Relaxed surfaces of SnO2 (Pbcn)

Miller indices refer to the conventional cell with roughly a = 4.7 Å, b = 5.8 Å, c = 5.2 Å. A slab's termination, or an adsorbate's site, needn't be the most stable one. Unless it was free, the lattice is the bulk crystal's, which may come from another functional.

A (111) slab (32 O and 16 Sn atoms), relaxed in r2SCAN:
48
Lattice="7.0635 0 0 3.1748 6.734 0 0 0 25.7668" pbc="T T F"
O 3.314 6.238 7.193
O 7.504 5.938 7.453
O 5.354 3.893 7.575
O 2.218 3.482 8.079
Sn 5.725 0.441 8.167
Sn 7.225 4.115 8.153
O 7.202 1.972 8.315
Sn 3.85 4.815 8.474
Sn 2.098 1.516 8.734
O 4.173 1.567 8.994
O 5.192 6.327 9.295
O 9.478 5.98 9.699
O 7.128 4.318 10.173
O 4.346 4.095 10.418
O 2.126 2.135 10.669
Sn 4.168 2.189 11.076
Sn 5.711 5.543 11.126
O 6.172 1.714 11.196
O 4.07 0.129 11.482
Sn 9.257 6.375 11.644
Sn 7.65 3.039 11.675
O 4.209 6.469 12.124
O 9.065 4.464 12.299
O 6.259 4.256 12.666
O 3.98 2.478 13.101
O 1.173 2.27 13.468
O 6.029 0.265 13.642
Sn 0.982 0.359 14.122
Sn 2.589 3.695 14.091
O 6.168 6.605 14.285
Sn 4.527 1.191 14.641
O 4.066 5.02 14.571
Sn 6.07 4.545 14.691
O 8.112 4.599 15.098
O 5.892 2.639 15.349
O 3.111 2.416 15.594
O 0.761 0.754 16.068
O 5.046 0.407 16.472
O 6.065 5.167 16.772
Sn 8.14 5.218 17.033
Sn 6.388 1.919 17.293
O 3.036 4.762 17.452
Sn 3.013 2.619 17.614
Sn 4.513 6.293 17.6
O 8.021 3.252 17.687
O 4.884 2.841 18.191
O 2.734 0.796 18.314
O 6.924 0.496 18.574

A (110) slab (24 O and 12 Sn atoms), relaxed in r2SCAN:
36
Lattice="5.241 0 0 0 7.4449 0 0 0 24.0536" pbc="T T F"
O 0.295 0.141 7.163
O 2.326 3.864 7.163
O 3.017 1.079 7.861
Sn 3.85 2.936 7.95
O 4.845 4.801 7.861
Sn 4.011 6.658 7.95
O 0.391 2.488 8.766
O 2.23 6.21 8.766
Sn 1.281 0.649 8.877
Sn 1.339 4.371 8.877
O 3.007 3.448 9.725
O 4.854 7.17 9.725
O 2.198 0.869 10.739
O 0.423 4.591 10.739
Sn 3.943 3.711 11.497
Sn 3.918 7.434 11.497
O 4.821 1.884 11.563
O 3.04 5.607 11.563
O 2.201 3.259 12.491
O 0.419 6.981 12.491
Sn 1.323 1.432 12.556
Sn 1.298 5.154 12.556
O 3.043 0.552 13.314
O 4.818 4.274 13.314
O 0.387 1.695 14.329
O 2.234 5.418 14.329
Sn 3.96 0.772 15.176
Sn 3.902 4.494 15.176
O 3.011 2.655 15.288
O 4.85 6.378 15.288
Sn 1.23 2.208 16.104
Sn 1.391 5.93 16.104
O 2.224 0.342 16.193
O 0.396 4.064 16.193
O 4.946 1.279 16.891
O 2.915 5.002 16.891

A (021) slab (40 O and 20 Sn atoms), relaxed in r2SCAN:
60
Lattice="4.7355 0 0 0 11.9529 0 0 0 26.188" pbc="T T F"
O 1.636 3.563 7.022
O 0.731 9.539 7.022
O 1.356 0.626 7.126
O 1.011 6.602 7.126
Sn 2.195 5.228 7.913
Sn 0.172 11.204 7.913
Sn 2.268 2.051 8.179
Sn 0.1 8.028 8.179
O 3.697 0.69 8.833
O 3.498 3.738 8.77
O 3.407 6.667 8.833
O 3.606 9.715 8.77
O 1.259 5.294 9.727
O 1.109 11.27 9.727
O 1.087 2.248 9.83
O 1.281 8.225 9.83
Sn 4.684 3.884 10.39
Sn 2.419 9.861 10.39
Sn 4.73 0.715 10.749
Sn 2.373 6.691 10.749
O 3.615 2.345 11.314
O 3.488 8.321 11.314
O 3.626 5.275 11.477
O 3.477 11.252 11.477
O 1.041 3.911 12.197
O 1.327 9.888 12.197
O 1.276 0.846 12.34
O 1.091 6.822 12.34
Sn 2.346 2.512 12.902
Sn 0.022 8.489 12.902
Sn 4.713 5.299 13.286
Sn 2.39 11.276 13.286
O 3.459 0.989 13.848
O 3.644 6.966 13.848
O 3.409 3.9 13.991
O 3.695 9.877 13.991
O 1.258 2.536 14.711
O 1.11 8.513 14.711
O 1.247 5.467 14.874
O 1.12 11.443 14.874
Sn 0.005 1.121 15.439
Sn 2.362 7.097 15.439
Sn 2.317 3.927 15.798
Sn 0.051 9.903 15.798
O 3.455 5.563 16.358
O 3.648 11.54 16.358
O 3.626 2.518 16.461
O 3.477 8.494 16.461
O 1.039 1.145 17.355
O 1.13 4.073 17.418
O 1.329 7.121 17.355
O 1.238 10.05 17.418
Sn 4.635 5.76 18.009
Sn 2.468 11.737 18.009
Sn 4.563 2.584 18.275
Sn 2.54 8.56 18.275
O 3.379 1.209 19.062
O 3.724 7.186 19.062
O 4.004 4.248 19.166
O 3.099 10.225 19.166

A (001) slab (16 O and 8 Sn atoms), relaxed in r2SCAN:
24
Lattice="4.7355 0 0 0 5.7447 0 0 0 23.9366" pbc="T T F"
O 3.319 0.336 7.126
O 3.784 3.208 7.126
Sn 2.576 1.904 8.05
Sn 4.527 4.777 8.05
O 0.974 0.68 8.784
O 1.394 3.553 8.784
O 3.462 2.233 9.85
O 3.642 5.105 9.85
Sn 0.044 0.926 10.648
Sn 2.324 3.798 10.648
O 1.286 2.243 11.545
O 1.082 5.115 11.545
O 3.654 0.629 12.392
O 3.449 3.502 12.392
Sn 2.412 1.946 13.288
Sn 4.692 4.819 13.288
O 1.094 0.64 14.087
O 1.274 3.512 14.087
O 3.342 2.192 15.153
O 3.761 5.064 15.153
Sn 0.208 0.968 15.887
Sn 2.159 3.84 15.887
O 0.951 2.537 16.81
O 1.417 5.409 16.81

A (031) slab (48 O and 24 Sn atoms), relaxed in r2SCAN:
72
Lattice="4.7355 0 0 0 16.7395 0 0 0 25.9935" pbc="T T F"
O 0.934 1.428 7.257
O 1.498 15.017 7.555
O 3.539 4.301 8.106
O 1.299 12.153 8.05
Sn 2.02 0.022 8.24
Sn 4.657 2.734 8.329
O 0.761 9.154 8.348
O 1.189 6.272 8.826
Sn 2.199 13.682 8.93
O 3.31 1.413 9.01
Sn 0.142 10.893 9.046
O 3.373 15.413 9.279
O 1.288 3.267 9.663
Sn 2.449 5.017 9.676
Sn 0.213 7.775 9.679
O 3.647 12.441 9.752
O 1.109 0.4 10.009
O 3.63 9.541 10.072
O 1.004 14.137 10.518
O 3.56 6.546 10.554
Sn 2.342 1.894 10.833
O 1.093 11.232 10.826
O 3.537 3.583 10.919
Sn 4.572 15.799 10.873
O 1.352 8.212 11.302
O 1.416 5.281 11.562
Sn 2.439 9.924 11.653
Sn 4.677 12.745 11.651
O 3.559 0.594 11.761
O 3.531 14.425 12.013
O 1.081 2.255 12.341
Sn 2.47 6.823 12.397
Sn 0.067 4.034 12.457
O 3.429 11.464 12.564
O 0.969 16.098 12.658
O 3.531 8.542 12.786
O 1.204 13.121 13.208
O 3.767 5.564 13.336
O 1.307 10.198 13.429
Sn 4.669 0.888 13.537
Sn 2.265 14.84 13.596
O 3.654 2.668 13.653
O 1.205 7.237 13.98
O 1.176 4.329 14.233
Sn 0.059 8.918 14.343
Sn 2.297 11.738 14.341
O 3.319 16.382 14.432
O 3.384 13.45 14.692
O 1.198 1.34 15.074
Sn 0.163 5.863 15.12
Sn 2.394 3.029 15.16
O 3.643 10.43 15.168
O 1.176 15.116 15.439
O 3.732 7.525 15.476
O 1.106 12.122 15.921
O 3.627 4.523 15.985
O 1.088 9.221 16.241
O 3.447 1.656 16.33
Sn 4.523 13.887 16.315
Sn 2.286 16.645 16.318
O 1.362 6.249 16.715
Sn 4.594 10.77 16.947
O 1.425 3.51 16.984
Sn 2.537 7.98 17.064
O 3.547 15.39 17.167
O 3.975 12.508 17.645
Sn 0.078 2.189 17.665
Sn 2.716 4.901 17.754
O 1.197 0.621 17.887
O 3.437 9.509 17.943
O 3.238 6.646 18.438
O 3.801 3.494 18.736

A (032) slab (56 O and 28 Sn atoms), relaxed in r2SCAN:
84
Lattice="4.7355 0 0 0 19.4735 0 0 0 25.8137" pbc="T T F"
O 0.62 17.337 6.979
O 1.413 0.908 7.368
O 1.666 3.828 7.637
Sn 0.177 19.005 8.009
O 1.043 6.807 8.1
Sn 4.54 15.949 8.142
O 3.443 14.39 8.184
O 0.747 9.721 8.345
Sn 2.286 2.213 8.626
Sn 2.23 5.366 8.733
O 3.466 17.569 8.709
O 1.271 12.741 8.792
O 3.723 0.831 9.094
Sn 0.135 8.087 9.325
O 3.527 3.787 9.41
Sn 0.158 11.255 9.43
O 1.295 15.765 9.454
O 3.45 6.658 9.814
O 1.06 18.768 9.826
Sn 2.364 13.966 9.904
O 3.616 9.658 10.097
O 1.104 2.165 10.28
Sn 2.357 17.291 10.359
O 1.3 5.191 10.543
O 3.663 12.496 10.566
O 3.488 15.61 10.832
Sn 4.722 0.554 11.037
Sn 4.714 3.725 11.041
O 1.316 8.066 10.986
O 1.109 11.074 11.236
O 1.116 13.977 11.636
O 3.448 18.544 11.566
Sn 2.424 6.451 11.724
Sn 2.446 9.628 11.733
O 3.627 2.093 11.79
O 1.292 17.087 12.093
O 3.692 4.979 12.285
Sn 0.002 12.36 12.399
Sn 0.017 15.527 12.432
O 3.527 7.998 12.484
O 1.279 0.472 12.625
O 1.101 3.508 12.821
O 3.469 10.882 12.993
O 3.646 13.917 13.189
O 1.159 6.392 13.33
Sn 2.37 2.029 13.415
Sn 2.385 18.336 13.382
O 1.324 9.41 13.528
O 3.659 16.776 13.721
O 1.259 12.296 14.023
Sn 0.078 4.761 14.08
Sn 0.057 7.939 14.09
O 3.484 0.413 14.178
O 1.081 15.318 14.248
O 3.477 3.315 14.577
O 3.684 6.323 14.828
Sn 2.346 10.665 14.773
Sn 2.354 13.835 14.776
O 1.12 18.253 14.982
O 1.295 1.893 15.248
O 3.668 9.198 15.271
O 3.471 12.224 15.533
Sn 4.725 16.572 15.454
O 1.248 4.731 15.717
Sn 4.732 0.424 15.91
O 1.082 7.732 16
O 3.428 15.095 15.988
Sn 2.526 3.135 16.384
O 1.159 10.603 16.404
O 3.662 18.098 16.36
Sn 2.503 6.302 16.489
O 1.355 13.558 16.72
O 3.639 1.648 17.021
Sn 4.598 9.023 17.081
O 1.099 16.294 17.105
Sn 4.654 12.177 17.187
O 3.115 4.668 17.469
O 1.076 -0.001 17.63
O 3.411 7.583 17.714
Sn 2.172 17.914 17.672
Sn 2.545 14.858 17.805
O 4.033 10.561 18.177
O 3.78 13.482 18.446
O 2.987 16.526 18.835

A (211) slab (48 O and 24 Sn atoms), relaxed in r2SCAN:
72
Lattice="7.7762 0 0 -0.7116 9.0768 0 0 0 26.1211" pbc="T T F"
O 6.235 3.998 6.842
O 5.865 0.253 6.919
Sn 5.733 2.143 7.554
O 0.236 6.945 7.743
O 3.164 7.122 7.747
O 3.769 3.104 7.765
Sn 7.167 5.232 8.045
O 7.493 2.253 8.443
Sn 3.761 5.036 8.401
O 5.405 6.178 8.429
Sn 4.757 8.207 8.574
O 4.892 1.082 9.131
O 1.916 5.255 9.113
Sn 1.626 7.524 9.08
O 2.008 0.482 9.313
Sn 3.34 2.026 9.86
O 7.226 4.568 9.909
O 6.346 8.567 9.877
Sn 0.175 1.359 10.109
O 4.3 3.917 10.104
O 3.403 7.65 10.214
O 1.613 2.829 10.544
O 0.695 6.844 10.822
Sn 1.211 4.793 10.99
O 6.434 2.229 11.282
Sn 5.846 4.234 11.374
O 5.49 6.228 11.488
Sn 6.876 7.724 11.74
O 3.701 1.348 11.761
O 0.755 0.47 11.914
O 2.801 5.291 12.108
Sn 3.73 7.145 12.146
O -0.167 4.478 12.473
O 5.136 8.607 12.538
Sn 5.479 1.493 12.928
O 4.909 3.534 13.038
O 2.156 8.013 13.083
Sn 2.297 0.978 13.193
O 1.928 2.94 13.583
O -0.545 7.069 13.648
Sn 3.335 4.402 13.975
O 4.264 6.257 14.013
O 7.021 2 14.208
O 4.075 1.122 14.361
Sn 0.189 3.823 14.381
O 1.575 5.319 14.634
Sn 1.218 7.314 14.747
O 1.343 0.242 14.839
Sn 5.854 6.754 15.131
O 6.37 4.703 15.299
O 5.452 8.718 15.577
O 3.662 3.898 15.907
Sn 7.601 1.112 16.012
O 2.765 7.631 16.017
O 0.718 2.98 16.244
O -0.162 6.98 16.213
Sn 4.436 0.445 16.261
O 5.769 1.988 16.809
O 2.885 1.389 16.99
Sn 5.438 4.023 17.042
O 5.149 6.293 17.009
Sn 2.307 3.34 17.547
O 0.283 0.218 17.679
O 1.659 5.37 17.692
Sn 3.303 6.512 17.72
Sn -0.103 6.315 18.077
O 3.9 4.425 18.374
O 6.828 4.603 18.378
O 3.296 8.443 18.357
Sn 2.043 0.328 18.567
O 1.911 2.217 19.202
O 0.829 7.549 19.279
